Relaxed surfaces of GaCGeN (P3m1)

Miller indices refer to the conventional cell with roughly a = 3.2 Å, c = 5.3 Å. A slab's termination, or an adsorbate's site, needn't be the most stable one. Unless it was free, the lattice is the bulk crystal's, which may come from another functional.

A (01-11) slab (12 C, 12 Ga, 12 Ge and 12 N atoms), relaxed in r2SCAN with the first 22 atoms held:
48
Lattice="6.1454 0 0 1.6695 6.1848 0 0 0 28.6526" pbc="T T F"
C 5.065 0.292 11.344
C 5.899 3.384 11.344
Ge 6.423 1.584 11.874
Ge 7.258 4.676 11.874
Ga 3.348 0.755 12.284
Ga 4.182 3.848 12.284
N 3.587 2.349 13.428
N 4.422 5.442 13.428
C 0.589 1.5 13.796
C 1.424 4.592 13.796
Ge 1.947 2.792 14.326
Ge 2.782 5.885 14.326
Ga 5.017 1.963 14.736
Ga 5.852 5.056 14.736
N 4.422 0.465 15.88
N 5.257 3.558 15.88
C 2.258 2.708 16.248
C 3.093 5.801 16.248
Ge 2.782 0.908 16.778
Ge 3.617 4 16.778
Ga 5.852 0.079 17.189
Ga 6.687 3.172 17.189
Ge 4.566 5.419 6.824
Ga 2.211 4.439 7.54
Ga 1.35 1.241 7.571
N 1.169 3.01 8.475
N 1.936 6.105 8.606
C 5.033 5.276 8.853
C 4.255 2.172 9.01
Ge 5.608 3.471 9.337
Ge 4.749 0.369 9.375
Ga 2.569 2.632 9.882
Ga 3.388 5.715 9.913
N 1.92 1.147 11.004
N 2.75 4.23 11.012
N 6.078 1.656 18.307
N 6.909 4.764 18.281
C 3.939 3.942 18.727
C 3.084 0.852 18.755
Ge 5.306 5.245 19.218
Ge 4.501 2.15 19.283
Ga 2.188 4.241 19.604
Ga 1.35 1.282 19.684
N 1.402 2.88 20.659
N 2.102 5.972 20.675
C 7.064 5.743 20.996
C 5.875 5.222 21.103
Ge 5.963 3.196 21.512

A (11-20) slab (7 C, 7 Ga, 7 Ge and 7 N atoms), relaxed in r2SCAN:
28
Lattice="5.2446 0 0 0 5.5479 0 0 0 23.5493" pbc="T T F"
C 1.992 3.736 6.894
N 4.49 1.9 7.077
Ge 2.716 2.048 7.183
Ga 0.126 3.55 7.16
C 1.991 0.895 8.549
Ga 5.235 0.898 8.544
Ge 2.634 4.614 8.504
N 4.545 4.621 8.568
Ge 2.634 1.846 10.182
N 4.55 1.831 10.183
Ga 0.007 3.682 10.184
C 2.023 3.698 10.158
C 2.008 0.905 11.775
Ga 5.241 0.911 11.775
Ge 2.63 4.605 11.775
N 4.552 4.61 11.775
Ge 2.634 1.846 13.367
N 4.55 1.831 13.366
Ga 0.007 3.682 13.365
C 2.023 3.698 13.391
C 1.991 0.895 15.001
Ga 5.235 0.898 15.006
Ge 2.634 4.614 15.045
N 4.545 4.621 14.982
Ge 2.716 2.048 16.366
Ga 0.126 3.55 16.389
N 4.49 1.9 16.473
C 1.992 3.736 16.655

A (01-11) slab (6 C, 6 Ga, 6 Ge and 6 N atoms), relaxed in r2SCAN with the first 10 atoms held:
24
Lattice="3.2031 0 0 -1.6015 5.933 0 0 0 28.2423" pbc="T T F"
Ge 0 5.788 11.464
Ga 1.602 3.035 11.874
N 0 2.851 13.017
C 1.602 0.178 13.386
Ge 0 1.152 13.916
Ga 0 4.332 14.326
N 1.602 4.148 15.47
C 0 1.475 15.838
Ge 1.602 2.449 16.368
Ga 1.602 5.629 16.778
Ga 0 5.271 7.212
N 0 0.094 8.08
C 0 3.538 8.454
Ge 1.602 4.361 9.144
Ga 0 1.681 9.252
N 1.602 1.542 10.479
C 1.602 4.813 10.995
N 0 5.444 17.888
C 1.602 2.773 18.286
Ge 0 3.743 18.803
Ga 1.601 1.035 19.287
N 0 0.733 20.283
C 0 4.065 20.761
Ge 1.602 5.002 20.932

A (20-21) slab (16 C, 16 Ga, 16 Ge and 16 N atoms), relaxed in r2SCAN with the first 24 atoms held:
64
Lattice="6.4062 0 0 1.6015 10.8497 0 0 0 24.0419" pbc="T T F"
C 3.203 1.009 10.166
C 6.406 1.009 10.166
N 3.203 9.003 10.367
N 6.406 9.003 10.367
Ga 3.203 4.134 10.993
Ga 6.406 4.134 10.993
Ge 1.602 1.366 11.217
Ge 4.805 1.366 11.217
C 3.203 6.079 11.507
C 6.406 6.079 11.507
N 1.602 3.224 11.708
N 4.805 3.224 11.708
Ga 3.203 9.205 12.334
Ga 6.406 9.205 12.334
Ge 1.602 6.436 12.558
Ge 4.805 6.436 12.558
C 1.602 0.3 12.848
C 4.805 0.3 12.848
N 1.602 8.294 13.049
N 4.805 8.294 13.049
Ga 1.602 3.425 13.674
Ga 4.805 3.425 13.674
Ge 3.203 0.657 13.899
Ge 6.406 0.657 13.899
Ge 1.601 7.811 6.993
Ge 4.805 7.809 7.002
Ga 3.203 10.689 7.237
Ga 6.407 10.69 7.237
C 1.602 1.703 7.475
C 4.804 1.704 7.474
N 1.602 9.666 7.659
N 4.805 9.665 7.66
Ge 3.203 2.027 8.43
Ge 6.406 2.026 8.43
Ga 1.601 4.864 8.563
Ga 4.805 4.862 8.568
C 1.601 6.807 8.761
C 4.804 6.804 8.777
N 3.202 3.915 8.981
N 6.407 3.914 8.981
Ga 1.602 9.919 9.674
Ga 4.805 9.918 9.675
Ge 3.198 7.165 9.86
Ge 6.411 7.165 9.86
C 4.806 5.36 14.076
C 1.6 5.315 14.272
N 3.212 2.496 14.396
N 6.398 2.494 14.397
Ga 1.615 8.357 15.093
Ga 4.79 8.391 15.086
Ge 3.275 5.765 15.232
Ge 6.333 5.781 15.234
N 3.212 7.533 15.635
N 6.397 7.56 15.621
C 1.625 10.329 15.573
C 4.783 10.345 15.573
Ge 4.808 0.053 16.366
Ge 1.6 0.19 16.38
Ga 3.287 2.683 16.48
Ga 6.326 2.688 16.481
C 4.144 4.48 16.584
C 5.468 4.485 16.586
N 1.602 1.884 16.921
N 4.808 1.652 17.049

A (10-10) slab (6 C, 6 Ga, 6 Ge and 6 N atoms), relaxed in r2SCAN with the first 8 atoms held:
24
Lattice="3.2031 0 0 0 5.2446 0 0 0 28.7345" pbc="T T F"
Ga 1.602 0.01 12.518
C 1.602 2.022 12.518
Ge 0 2.636 13.443
N 0 4.558 13.443
Ga 0 0.01 15.292
C 0 2.022 15.292
Ge 1.602 2.636 16.217
N 1.602 4.558 16.217
C 1.602 1.988 7.004
Ga 1.602 0.115 7.201
Ge 0 2.598 7.796
N 0 4.521 7.888
C 0 2.028 9.742
Ga 0 0.02 9.769
Ge 1.602 2.63 10.647
N 1.602 4.556 10.678
C 1.602 2.011 18.085
Ga 1.602 5.242 18.066
Ge 0 2.662 18.971
N 0 4.557 18.976
C 0 1.977 20.883
Ga 0 5.241 20.891
Ge 1.602 2.751 21.587
N 1.602 4.525 21.615

A (10-13) slab (14 C, 14 Ga, 14 Ge and 14 N atoms), relaxed in r2SCAN with the first 24 atoms held:
56
Lattice="6.4062 0 0 1.6015 9.8366 0 0 0 23.2808" pbc="T T F"
Ge 1.602 4.984 9.928
Ge 4.805 4.984 9.928
N 3.203 8.355 10.075
N 6.406 8.355 10.075
Ga 1.602 9.509 10.172
Ga 4.805 9.509 10.172
C 1.602 3.092 10.395
C 4.805 3.092 10.395
Ge 3.203 2.637 11.407
Ge 6.406 2.637 11.407
N 1.602 6.008 11.554
N 4.805 6.008 11.554
Ga 3.203 7.162 11.651
Ga 6.406 7.162 11.651
C 3.203 0.745 11.874
C 6.406 0.745 11.874
Ge 1.602 0.29 12.886
Ge 4.805 0.29 12.886
N 3.203 3.662 13.033
N 6.406 3.662 13.033
Ga 1.602 4.816 13.13
Ga 4.805 4.816 13.13
C 3.203 8.235 13.353
C 6.406 8.235 13.353
Ge 4.581 9.693 6.984
N 1.598 3.23 7.119
N 4.814 3.231 7.107
Ge 2.061 9.577 7.175
Ga 3.206 4.11 7.396
Ga 6.408 4.139 7.409
C 1.584 7.828 7.475
C 4.802 7.929 7.587
Ge 3.192 7.276 8.348
Ge 6.411 7.357 8.393
N 3.211 0.91 8.614
N 6.412 0.903 8.596
Ga 4.805 2.032 8.618
Ga 1.613 2.07 8.654
C 3.2 5.429 8.917
C 6.405 5.47 8.919
Ge 1.6 7.716 14.405
Ge 4.803 7.808 14.36
N 4.806 1.279 14.479
N 1.587 1.434 14.602
Ga 3.257 2.451 14.604
Ga 6.337 2.488 14.61
C 4.834 5.981 14.793
C 1.579 5.789 14.956
Ge 3.296 5.37 15.772
Ga 6.409 9.716 15.795
Ga 3.191 9.757 15.802
C 4.124 3.568 16.048
C 5.449 3.634 16.001
N 1.607 8.843 15.972
N 4.79 8.878 15.969
Ge 6.296 5.509 16.135
